Relaxed structures from a DFT study of these cases:
- a Si dangling bond (backed by two O and one Si) with added H near the interface of SiO2 on Si(111)
- a Si dangling bond (backed by two O and one Si) near the interface of SiO2 on Si(111)

They can include metastable forms and reference structures, such as a clean host or a free molecule. Learned potentials proposed many of the starting structures, and made any amorphous part.

A periodic cell (H7O85Si182, charge +1), relaxed in HSE06:
274
Lattice="11.5491 0 0 0 13.3358 0 -0.2515 0.7446 30.4363" pbc="T T T"
Si 9.544 3.619 0.546
Si 7.606 0.202 0.639
Si 11.443 0.287 0.69
Si 1.956 3.454 0.741
Si 0.027 6.903 0.72
Si 3.747 6.932 0.72
Si 1.847 10.291 0.701
Si 5.6 10.34 0.677
Si 9.587 10.265 0.661
Si 3.777 0.395 0.784
Si 5.672 3.598 0.817
Si 7.615 6.857 0.841
Si 7.587 9.174 1.331
Si 7.645 2.459 1.376
Si 11.458 2.51 1.437
Si 1.848 12.525 1.438
Si 1.892 5.72 1.475
Si 9.61 5.804 1.466
Si 11.496 9.143 1.467
Si 3.74 9.158 1.49
Si 5.669 12.526 1.499
Si 9.54 12.477 1.464
Si 5.654 5.818 1.562
Si 3.819 2.504 1.753
Si 7.615 9.171 3.729
Si 7.645 2.452 3.757
Si 11.471 2.493 3.811
Si 1.87 5.776 3.836
Si 9.591 5.799 3.818
Si 3.753 9.165 3.831
Si 11.491 9.153 3.813
Si 1.847 12.502 3.809
Si 9.549 12.483 3.819
Si 5.675 5.819 3.889
Si 5.687 12.501 3.851
Si 3.789 2.487 4.04
Si 7.638 4.68 4.538
Si 9.544 8.049 4.54
Si 9.555 1.37 4.604
Si 11.49 4.694 4.637
Si 1.848 8.014 4.603
Si 5.693 8.07 4.569
Si 3.759 11.386 4.627
Si 7.619 11.37 4.59
Si 11.475 11.376 4.602
Si 1.822 1.365 4.657
Si 5.741 1.368 4.668
Si 3.773 4.72 4.715
Si 7.64 4.633 6.891
Si 5.651 8.092 6.92
Si 9.609 8.079 6.91
Si 1.833 1.357 7.011
Si 5.728 1.361 7.013
Si 9.554 1.367 6.967
Si -0.056 4.699 6.983
Si 3.773 4.711 7.04
Si 1.857 8.033 6.96
Si 3.768 11.38 6.989
Si 7.631 11.373 6.952
Si 11.475 11.375 6.962
Si 7.626 6.928 7.364
Si 7.643 0.246 7.774
Si 11.456 0.246 7.789
Si 3.778 0.265 7.788
Si 1.848 3.583 7.791
Si 5.712 3.597 7.765
Si 9.565 3.592 7.751
Si -0.062 6.921 7.758
Si 3.777 6.932 7.778
Si 1.838 10.252 7.753
Si 5.709 10.286 7.772
Si 9.547 10.276 7.766
H 7.528 6.894 8.953
Si 1.854 3.592 10.135
Si 5.741 3.586 10.112
Si 9.547 3.586 10.101
Si -0.05 6.949 10.12
Si 3.78 6.946 10.127
Si 1.833 10.249 10.106
Si 5.693 10.271 10.131
Si 9.572 10.267 10.135
Si 7.635 13.572 10.123
Si 11.453 13.58 10.146
Si 3.779 0.265 10.153
Si 7.626 6.932 10.542
Si -0.086 2.48 10.893
Si 3.801 2.514 10.898
Si 7.648 2.455 10.901
Si 1.865 5.812 10.919
Si 9.626 5.791 10.94
Si 3.761 9.162 10.895
Si 1.839 12.463 10.893
Si 5.708 12.487 10.942
Si 5.632 5.77 10.985
Si -0.079 9.146 10.961
Si 7.634 9.234 10.98
Si 9.53 12.478 10.972
Si -0.081 2.482 13.236
Si 3.818 2.541 13.245
Si 7.664 2.455 13.246
Si 3.76 9.157 13.233
Si 1.831 12.442 13.237
Si 1.879 5.817 13.284
Si 5.673 5.785 13.335
Si 9.596 5.822 13.285
Si -0.096 9.133 13.337
Si 7.64 9.183 13.337
Si 5.706 12.486 13.309
Si 9.505 12.483 13.346
Si 1.886 1.368 13.847
Si 5.715 1.401 14.033
Si 7.664 4.685 13.954
Si 5.689 8.047 13.971
Si 3.766 11.36 14.037
Si 9.575 1.384 14.126
Si -0.039 4.69 14.05
Si 1.867 8.033 14.065
Si 11.431 11.372 14.081
Si 3.751 4.716 14.219
Si 9.519 8.015 14.156
Si 7.588 11.373 14.222
Si 1.929 1.348 16.13
Si 7.694 4.654 16.264
Si 5.689 8.045 16.284
Si 5.714 1.412 16.376
Si -0.014 4.712 16.393
Si 1.879 8.036 16.415
Si 3.735 11.346 16.381
Si 11.372 11.363 16.436
Si 9.606 1.407 16.516
Si 9.477 7.945 16.547
Si 7.544 11.338 16.635
Si 3.766 4.733 16.656
Si 3.795 13.585 17.035
Si 1.763 10.274 17.104
Si 0.07 13.623 17.07
Si 1.814 3.447 17.17
Si 5.798 3.64 17.169
Si 9.618 3.677 17.248
Si 7.446 6.787 17.166
Si -0.038 6.927 17.185
Si 7.608 13.649 17.187
Si 3.848 7.054 17.323
Si 5.55 10.159 17.29
Si 9.487 10.165 17.322
H 3.741 13.624 18.513
O 0.548 0.457 18.643
O 1.526 2.988 18.74
O 6.91 6.462 18.71
O 1.65 10.302 18.731
O 7.428 0.543 18.805
O 6.143 3.875 18.77
O 9.731 3.911 18.88
O 4.13 7.451 18.918
O 5.235 9.854 18.896
O 9.548 9.951 18.962
Si 0.173 6.822 19.518
Si 1.199 1.626 19.558
Si 6.562 5.171 19.659
H 1.216 5.841 19.888
Si 4.534 8.733 19.868
O 10.259 6.272 20.043
O 0.605 8.287 20.114
O 7.979 11.68 20.075
Si 9.526 4.824 20.217
Si 1.612 9.565 20.16
Si 8.028 13.285 20.168
O 2.543 1.087 20.268
Si 8.898 10.388 20.378
O 9.539 13.795 20.353
O 7.934 4.909 20.464
O 3.138 9.199 20.532
O 0.127 1.901 20.724
O 5.311 5.373 20.674
O 7.98 9.248 21.047
O 5.532 8.494 21.138
O 1.106 10.653 21.225
Si 10.636 0.895 21.446
O 10.044 10.731 21.437
O 7.197 13.793 21.415
O 4.767 1.385 21.544
O 10.143 4.16 21.529
Si 3.171 1.459 21.701
O -0.157 12.903 21.95
Si -0.126 11.293 22.028
O 2.719 2.954 22.133
Si 6.713 9.16 22.051
Si 5.188 5.511 22.284
Si 6.026 0.874 22.401
O 1.382 6.815 22.591
O 6.305 10.623 22.607
O 10.014 1.783 22.653
O 6.635 6.095 22.674
O 3.936 6.439 22.756
O 2.649 13.771 22.847
Si 10.436 3.344 22.877
H 0.601 7.217 22.97
O 5.12 4.104 23.074
O 0.428 3.422 23.25
O 5.572 12.975 23.304
O 6.595 2.004 23.384
O 7.115 8.402 23.443
Si 1.992 3.382 23.523
Si 2.549 6.337 23.608
O 0.001 10.834 23.555
Si 6.035 11.562 23.887
Si 7.03 6.891 24.006
Si 5.992 3.275 24.146
O 9.697 4.016 24.128
O 2.448 4.804 24.068
Si 2.272 0.701 24.407
O 8.425 6.325 24.629
O 2.353 2.29 24.656
O 0.754 13.597 24.677
O 7.224 4.059 24.799
O 4.816 11.042 24.802
O 2.295 10.872 24.949
O 7.329 11.746 24.857
H 9.86 13.096 24.885
O 2.368 7.144 25.009
Si 0.715 10.578 24.966
Si 8.643 4.761 25.062
O 5.804 6.627 25.052
O 0.575 9.017 25.298
O 5.027 2.857 25.369
O 3.306 13.24 25.354
Si 3.541 11.656 25.58
Si 11.114 13.06 25.633
O 0.01 11.547 26.048
Si 1.467 7.932 26.09
Si 7.532 11.973 26.447
O 9.087 4.645 26.613
Si 5.734 6.276 26.634
O 7.508 13.539 26.837
Si 5.094 3.261 26.929
O 8.933 11.298 26.9
O 5.798 4.717 27.034
O 0.342 7.127 26.959
O 10.967 13.963 26.953
O 7.036 7.039 27.163
O 2.465 8.587 27.186
O 3.757 11.442 27.172
O 4.365 6.807 27.267
O 6.361 11.249 27.26
O 3.642 3.327 27.607
O 5.924 2.139 27.727
O 8.492 2.402 27.812
O 10.937 3.151 27.798
O 10.629 9.372 27.793
O 1.572 1.779 27.925
Si 9.423 3.703 27.884
Si 7.303 1.35 27.953
Si -0.025 1.661 28.039
Si 3.754 8.083 28.017
O 4.878 9.232 28.046
Si 5.011 10.836 27.997
O 9.469 7.051 28.09
Si 10.906 7.786 28.067
Si 9.312 10.273 28.085
Si 7.974 7.631 28.294
O 8.074 9.24 28.265
Si 2.692 2.639 28.699
O 9.229 4.424 29.329
O 7.311 0.73 29.444
O 11.101 1.088 29.489
O 0.007 7.614 29.53
O 3.37 7.675 29.522
O 9.48 11.105 29.458
O 5.071 11.365 29.514
O 3.509 1.581 29.627
O 1.989 3.814 29.59
H 1.606 11.011 29.647
O 7.289 7.22 29.681
H 5.254 4.358 29.775

A periodic cell (H7O85Si182, net moment 1 μB), relaxed in HSE06:
274
Lattice="11.5491 0 0 0 13.3358 0 -0.2515 0.7446 30.4363" pbc="T T T"
Si 9.542 3.619 0.548
Si 7.604 0.2 0.635
Si 11.44 0.289 0.696
Si 1.954 3.456 0.745
Si 0.026 6.904 0.72
Si 3.745 6.933 0.722
Si 1.846 10.3 0.68
Si 5.6 10.34 0.679
Si 9.585 10.266 0.66
Si 3.775 0.397 0.788
Si 5.669 3.6 0.817
Si 7.613 6.858 0.843
Si 7.586 9.176 1.337
Si 7.642 2.455 1.369
Si 11.455 2.512 1.443
Si 1.846 12.527 1.441
Si 1.89 5.723 1.48
Si 9.608 5.805 1.469
Si 11.501 9.15 1.453
Si 3.732 9.164 1.479
Si 5.668 12.526 1.503
Si 9.538 12.477 1.467
Si 5.652 5.82 1.567
Si 3.817 2.506 1.757
Si 7.641 2.449 3.747
Si 7.614 9.168 3.734
Si 11.467 2.496 3.818
Si 1.868 5.778 3.842
Si 9.586 5.802 3.821
Si 3.749 9.166 3.817
Si 11.493 9.157 3.796
Si 1.845 12.503 3.814
Si 9.546 12.483 3.822
Si 5.677 5.823 3.895
Si 5.685 12.499 3.855
Si 3.788 2.491 4.044
Si 7.636 4.672 4.538
Si 9.553 8.056 4.534
Si 9.55 1.37 4.605
Si 11.485 4.698 4.64
Si 1.846 8.019 4.6
Si 5.683 8.076 4.569
Si 3.755 11.382 4.627
Si 7.617 11.368 4.593
Si 11.473 11.375 4.602
Si 1.82 1.367 4.66
Si 5.74 1.367 4.668
Si 3.773 4.724 4.719
Si 7.638 4.649 6.877
Si 5.661 8.085 6.907
Si 9.594 8.07 6.887
Si 1.831 1.359 7.016
Si 5.727 1.366 7.015
Si 9.551 1.373 6.97
Si 3.776 4.715 7.045
Si 11.486 4.704 6.988
Si 1.853 8.03 6.96
Si 3.769 11.376 6.991
Si 7.629 11.368 6.958
Si 11.469 11.371 6.964
Si 7.623 6.926 7.343
Si 7.641 0.244 7.774
Si 11.452 0.246 7.788
Si 3.778 0.264 7.786
Si 1.846 3.589 7.791
Si 5.72 3.602 7.764
Si 9.553 3.6 7.75
Si 3.782 6.941 7.776
Si 11.474 6.93 7.755
Si 1.835 10.249 7.752
Si 5.707 10.274 7.771
Si 9.545 10.261 7.764
H 7.605 6.919 8.957
Si 11.451 0.247 10.148
Si 1.853 3.596 10.137
Si 5.74 3.598 10.111
Si 9.547 3.601 10.103
Si -0.062 6.941 10.12
Si 3.784 6.94 10.127
Si 1.832 10.245 10.107
Si 5.702 10.267 10.133
Si 9.56 10.262 10.134
Si 7.634 13.575 10.125
Si 3.78 0.267 10.155
Si 7.625 6.936 10.614
Si -0.089 2.486 10.892
Si 3.804 2.518 10.896
Si 7.648 2.461 10.896
Si 1.863 5.818 10.919
Si 3.766 9.159 10.89
Si 1.839 12.462 10.888
Si 5.708 12.482 10.94
Si 5.643 5.78 10.992
Si 9.614 5.799 10.961
Si -0.085 9.143 10.954
Si 7.633 9.224 10.999
Si 9.528 12.475 10.969
Si -0.077 2.488 13.237
Si 3.818 2.543 13.246
Si 7.666 2.46 13.244
Si 3.765 9.154 13.23
Si 1.832 12.442 13.234
Si 1.881 5.814 13.286
Si 5.668 5.783 13.33
Si 9.608 5.817 13.29
Si -0.097 9.131 13.333
Si 7.641 9.196 13.339
Si 5.71 12.488 13.309
Si 9.505 12.487 13.346
Si 1.888 1.368 13.846
Si 7.666 4.692 13.947
Si 5.717 1.404 14.029
Si 5.696 8.045 13.964
Si 3.769 11.359 14.031
Si 9.577 1.387 14.121
Si -0.032 4.691 14.066
Si 1.869 8.033 14.058
Si 9.516 8.014 14.149
Si 11.431 11.37 14.074
Si 3.752 4.715 14.227
Si 7.591 11.379 14.232
Si 1.931 1.351 16.131
Si 7.696 4.654 16.258
Si 5.689 8.045 16.278
Si 5.716 1.414 16.372
Si -0.004 4.709 16.404
Si 1.881 8.036 16.41
Si 3.737 11.345 16.376
Si 11.374 11.364 16.43
Si 9.607 1.409 16.511
Si 9.477 7.949 16.541
Si 7.544 11.347 16.641
Si 3.767 4.73 16.66
Si 3.798 13.585 17.032
Si 1.765 10.273 17.099
Si 0.071 13.623 17.067
Si 1.821 3.447 17.181
Si 5.801 3.642 17.168
Si 9.62 3.678 17.246
Si 7.447 6.788 17.161
Si -0.037 6.93 17.181
Si 7.61 13.654 17.189
Si 3.849 7.053 17.32
Si 5.553 10.16 17.287
Si 9.488 10.169 17.318
H 3.746 13.62 18.511
O 0.541 13.789 18.648
O 6.913 6.464 18.711
O 1.651 10.3 18.73
O 7.433 0.553 18.811
O 1.537 2.981 18.753
O 6.147 3.873 18.773
O 9.728 3.906 18.884
O 4.128 7.452 18.92
O 5.236 9.855 18.898
O 9.552 9.959 18.965
Si 0.174 6.823 19.509
Si 1.2 1.618 19.56
Si 6.566 5.173 19.654
H 1.217 5.842 19.884
Si 4.533 8.733 19.863
O 10.263 6.27 20.047
O 0.607 8.284 20.12
O 7.977 11.684 20.086
Si 9.526 4.823 20.215
Si 1.613 9.563 20.156
Si 8.03 13.289 20.169
O 2.54 1.072 20.275
Si 8.899 10.391 20.377
O 9.541 13.793 20.363
O 7.935 4.914 20.468
O 3.14 9.2 20.535
O 0.134 1.897 20.733
O 5.314 5.375 20.672
O 7.981 9.25 21.047
O 5.531 8.492 21.138
O 1.106 10.651 21.224
O 10.042 10.731 21.442
O 7.2 13.798 21.42
Si 10.641 0.893 21.451
O 4.766 1.384 21.547
O 10.14 4.157 21.53
Si 3.17 1.452 21.703
Si 6.712 9.159 22.047
Si -0.125 11.29 22.027
O -0.154 12.9 21.956
O 2.716 2.947 22.137
Si 5.19 5.51 22.279
Si 6.026 0.874 22.402
O 1.382 6.797 22.592
O 6.302 10.62 22.605
O 10.022 1.782 22.66
O 6.635 6.094 22.676
O 3.938 6.436 22.758
Si 10.437 3.345 22.877
O 2.652 13.765 22.853
H 0.599 7.201 22.964
O 5.122 4.103 23.068
O 0.428 3.432 23.255
O 5.571 12.973 23.302
O 6.591 2.001 23.391
O 7.115 8.402 23.441
Si 1.991 3.38 23.525
Si 2.552 6.33 23.61
O 0.002 10.831 23.555
Si 6.035 11.559 23.885
Si 7.029 6.891 24.006
Si 5.989 3.276 24.146
O 9.694 4.015 24.128
O 2.458 4.797 24.073
Si 2.272 0.697 24.411
O 8.424 6.324 24.628
O 2.348 2.286 24.659
O 0.755 13.591 24.681
O 7.221 4.06 24.798
O 4.816 11.041 24.8
O 2.296 10.873 24.948
O 7.33 11.745 24.852
H 9.862 13.092 24.888
O 2.368 7.139 25.009
Si 0.717 10.575 24.965
Si 8.641 4.76 25.063
O 5.803 6.626 25.051
O 0.58 9.013 25.294
O 5.019 2.863 25.367
O 3.308 13.239 25.358
Si 3.543 11.654 25.582
Si 11.115 13.055 25.638
O 0.011 11.541 26.05
Si 1.467 7.928 26.09
Si 7.533 11.971 26.444
O 9.084 4.644 26.613
Si 5.733 6.275 26.634
O 7.507 13.537 26.831
Si 5.09 3.261 26.93
O 8.934 11.295 26.893
O 5.796 4.715 27.032
O 0.339 7.126 26.955
O 10.97 13.958 26.956
O 7.036 7.036 27.162
O 2.465 8.585 27.183
O 6.359 11.244 27.249
O 3.758 11.438 27.173
O 4.363 6.807 27.263
O 3.639 3.326 27.607
O 5.923 2.134 27.718
O 8.488 2.401 27.807
O 10.934 3.147 27.788
O 10.627 9.37 27.791
O 1.572 1.781 27.924
Si 9.421 3.701 27.885
Si 7.301 1.345 27.951
Si -0.025 1.66 28.042
Si 3.754 8.081 28.02
O 4.878 9.229 28.043
Si 5.015 10.833 27.998
O 9.467 7.051 28.085
Si 10.905 7.784 28.068
Si 9.31 10.272 28.084
Si 7.973 7.63 28.294
O 8.072 9.238 28.252
Si 2.69 2.64 28.705
O 9.231 4.422 29.326
O 7.307 0.72 29.437
O 11.099 1.092 29.491
O 0.008 7.608 29.526
O 3.368 7.669 29.519
O 9.47 11.107 29.452
O 5.081 11.366 29.51
O 3.508 1.58 29.627
O 1.985 3.814 29.59
H 1.607 11.038 29.625
O 7.286 7.224 29.679
H 5.247 4.359 29.775

A periodic cell (H7O85Si182, charge -1), relaxed in HSE06:
274
Lattice="11.5491 0 0 0 13.3358 0 -0.2515 0.7446 30.4363" pbc="T T T"
Si 9.541 3.62 0.566
Si 7.605 0.209 0.663
Si 11.439 0.284 0.706
Si 0.023 6.902 0.742
Si 3.751 6.933 0.742
Si 1.844 10.283 0.733
Si 5.601 10.337 0.694
Si 9.582 10.259 0.679
Si 3.776 0.395 0.801
Si 1.954 3.457 0.758
Si 5.672 3.6 0.84
Si 7.615 6.856 0.861
Si 7.645 2.466 1.414
Si 7.584 9.171 1.361
Si 11.456 2.509 1.454
Si 1.892 5.723 1.496
Si 9.606 5.803 1.498
Si 11.486 9.139 1.5
Si 3.746 9.157 1.519
Si 1.846 12.524 1.455
Si 5.668 12.525 1.517
Si 9.537 12.471 1.478
Si 5.656 5.819 1.592
Si 3.816 2.504 1.771
Si 7.647 2.474 3.801
Si 11.465 2.496 3.831
Si 11.474 9.139 3.849
Si 7.612 9.157 3.762
Si 1.843 12.501 3.827
Si 9.544 12.476 3.832
Si 1.868 5.778 3.86
Si 5.682 5.824 3.922
Si 9.583 5.802 3.855
Si 3.771 9.156 3.861
Si 5.688 12.499 3.87
Si 3.788 2.49 4.059
Si 9.551 1.36 4.618
Si 7.636 4.697 4.618
Si 1.852 8.021 4.617
Si 9.53 8.044 4.609
Si 5.702 8.063 4.636
Si 3.757 11.383 4.642
Si 7.616 11.362 4.611
Si 11.472 11.371 4.617
Si 1.818 1.366 4.673
Si 5.741 1.368 4.684
Si 3.774 4.724 4.738
Si 11.488 4.695 4.667
Si 1.828 1.361 7.029
Si 5.726 1.363 7.027
Si 9.548 1.374 6.974
Si 7.641 4.707 6.979
Si 11.478 4.706 7.016
Si 1.844 8.023 6.968
Si 5.721 8.043 6.987
Si 9.542 8.038 6.981
Si 3.767 11.377 7.003
Si 7.624 11.36 6.975
Si 11.472 11.372 6.976
Si 3.776 4.717 7.064
Si 7.642 0.237 7.774
Si 11.448 0.244 7.79
Si 3.776 0.265 7.79
Si 1.843 3.591 7.795
Si 5.723 3.597 7.768
Si 9.549 3.595 7.773
Si 7.633 6.923 7.792
Si 11.466 6.931 7.778
Si 3.781 6.951 7.774
Si 1.838 10.243 7.751
Si 5.697 10.262 7.772
Si 9.55 10.258 7.767
H 9.553 5.817 8.823
Si 9.547 3.527 10.109
Si 1.843 3.594 10.142
Si 5.738 3.601 10.114
Si 3.781 6.923 10.121
Si -0.004 6.972 10.128
Si 7.57 6.968 10.147
Si 1.837 10.25 10.106
Si 5.695 10.27 10.13
Si 9.555 10.257 10.136
Si 7.625 13.561 10.125
Si 11.456 13.57 10.147
Si 3.779 0.277 10.156
Si 9.563 5.826 10.54
Si 7.636 2.437 10.9
Si -0.086 2.459 10.902
Si 3.801 2.525 10.891
Si 1.876 5.816 10.926
Si 5.683 5.813 10.926
Si 3.763 9.147 10.877
Si 7.619 9.177 10.932
Si 1.847 12.461 10.883
Si 5.697 12.478 10.931
Si -0.074 9.159 10.961
Si 9.527 12.468 10.961
Si 9.591 5.842 13.057
Si -0.077 2.495 13.239
Si 3.819 2.542 13.239
Si 7.66 2.471 13.242
Si 3.763 9.15 13.216
Si 1.83 12.444 13.229
Si 1.875 5.806 13.282
Si 5.697 5.787 13.28
Si -0.106 9.131 13.332
Si 7.651 9.164 13.288
Si 5.707 12.487 13.297
Si 9.505 12.486 13.334
Si 1.886 1.372 13.843
Si 7.707 4.719 13.903
Si 5.698 8.041 13.939
Si 5.718 1.403 14.024
Si -0.093 4.728 13.994
Si 1.865 8.031 14.045
Si 3.767 11.356 14.019
Si 9.572 1.389 14.107
Si 9.514 7.968 14.104
Si 11.429 11.37 14.07
Si 3.771 4.727 14.188
Si 7.59 11.353 14.184
Si 1.933 1.347 16.125
Si 7.697 4.664 16.221
Si -0.023 4.713 16.344
Si 5.692 8.042 16.255
Si 5.716 1.413 16.365
Si 1.879 8.036 16.399
Si 3.737 11.343 16.364
Si 11.372 11.366 16.426
Si 9.606 1.412 16.497
Si 9.473 7.947 16.503
Si 3.772 4.733 16.625
Si 7.545 11.335 16.599
Si 3.8 13.582 17.028
Si 1.809 3.457 17.143
Si 5.807 3.648 17.145
Si 7.451 6.79 17.142
Si 1.764 10.274 17.089
Si 0.068 13.627 17.059
Si 9.615 3.686 17.221
Si -0.045 6.925 17.156
Si 7.613 13.644 17.165
Si 3.852 7.052 17.3
Si 5.555 10.154 17.266
Si 9.484 10.162 17.297
H 3.75 13.607 18.508
O 0.539 0.464 18.643
O 1.52 3.002 18.726
O 6.917 6.47 18.699
O 1.655 10.306 18.724
O 7.439 0.523 18.794
O 6.146 3.881 18.756
O 9.729 3.914 18.864
O 4.139 7.446 18.906
O 5.25 9.851 18.884
O 9.534 9.963 18.95
Si 1.198 1.639 19.538
Si 0.175 6.82 19.482
Si 6.569 5.177 19.636
Si 4.544 8.729 19.845
H 1.222 5.842 19.859
O 10.272 6.267 20.045
O 0.615 8.279 20.103
Si 1.622 9.557 20.141
O 7.977 11.683 20.12
Si 9.527 4.823 20.197
Si 8.033 13.289 20.161
O 2.545 1.106 20.259
Si 8.903 10.386 20.372
O 9.544 13.796 20.357
O 7.936 4.917 20.455
O 3.15 9.194 20.519
O 0.14 1.903 20.726
O 5.323 5.375 20.669
O 5.537 8.494 21.13
O 7.991 9.245 21.053
O 1.122 10.638 21.224
Si 10.652 0.892 21.438
O 10.06 10.715 21.428
O 7.201 13.828 21.401
O 10.128 4.148 21.518
O 4.763 1.397 21.551
Si 3.166 1.47 21.692
O -0.145 12.894 21.939
Si 6.717 9.154 22.044
Si -0.112 11.283 22.015
O 2.716 2.964 22.135
Si 5.197 5.506 22.275
Si 6.029 0.881 22.393
O 1.4 6.816 22.59
O 6.311 10.613 22.615
O 10.037 1.775 22.656
O 6.642 6.084 22.682
O 3.95 6.436 22.765
O 2.644 13.781 22.841
Si 10.434 3.344 22.866
H 0.616 7.225 22.954
O 5.124 4.1 23.07
O 0.424 3.452 23.247
O 5.584 12.97 23.285
O 6.59 1.999 23.398
O 7.116 8.394 23.44
Si 1.986 3.392 23.521
O 0.013 10.833 23.548
Si 2.56 6.339 23.613
Si 6.042 11.563 23.886
Si 7.032 6.886 24.01
O 9.685 4.005 24.12
O 2.455 4.806 24.076
Si 5.987 3.275 24.151
Si 2.268 0.705 24.401
O 8.427 6.319 24.633
O 2.337 2.294 24.652
O 0.754 13.593 24.675
O 7.219 4.057 24.809
O 4.819 11.053 24.8
O 7.331 11.755 24.862
H 9.861 13.1 24.891
O 2.37 7.145 25.015
Si 0.72 10.579 24.962
O 2.299 10.878 24.953
Si 8.643 4.753 25.066
O 5.808 6.628 25.06
O 0.585 9.018 25.298
O 3.308 13.247 25.346
O 5.014 2.864 25.37
Si 3.547 11.665 25.583
Si 11.115 13.061 25.638
O 0.009 11.545 26.043
Si 1.469 7.933 26.099
Si 7.534 11.976 26.457
O 9.095 4.641 26.614
Si 5.734 6.275 26.643
Si 5.084 3.259 26.935
O 8.934 11.299 26.906
O 7.509 13.539 26.851
O 5.79 4.714 27.036
O 0.341 7.132 26.965
O 10.976 13.963 26.957
O 7.04 7.026 27.175
O 2.467 8.585 27.193
O 3.763 11.454 27.174
O 4.365 6.81 27.272
O 6.358 11.249 27.258
O 3.634 3.323 27.612
O 5.918 2.133 27.72
O 8.484 2.409 27.804
O 10.932 3.146 27.802
O 10.627 9.372 27.794
O 1.571 1.782 27.934
Si 9.421 3.704 27.897
Si 7.3 1.353 27.967
Si 3.756 8.084 28.032
O 4.878 9.236 28.033
Si 5.013 10.839 28.007
Si -0.025 1.659 28.054
O 9.47 7.051 28.093
Si 10.906 7.788 28.082
Si 9.308 10.271 28.095
O 8.07 9.235 28.248
Si 7.975 7.627 28.306
Si 2.69 2.639 28.718
O 9.224 4.421 29.338
O 7.308 0.747 29.458
O 11.096 1.083 29.497
O 0.003 7.618 29.542
O 3.381 7.681 29.534
O 9.469 11.094 29.468
O 5.076 11.36 29.521
O 3.509 1.579 29.636
O 1.986 3.817 29.598
O 7.291 7.228 29.692
H 1.601 10.995 29.677
H 5.261 4.357 29.795
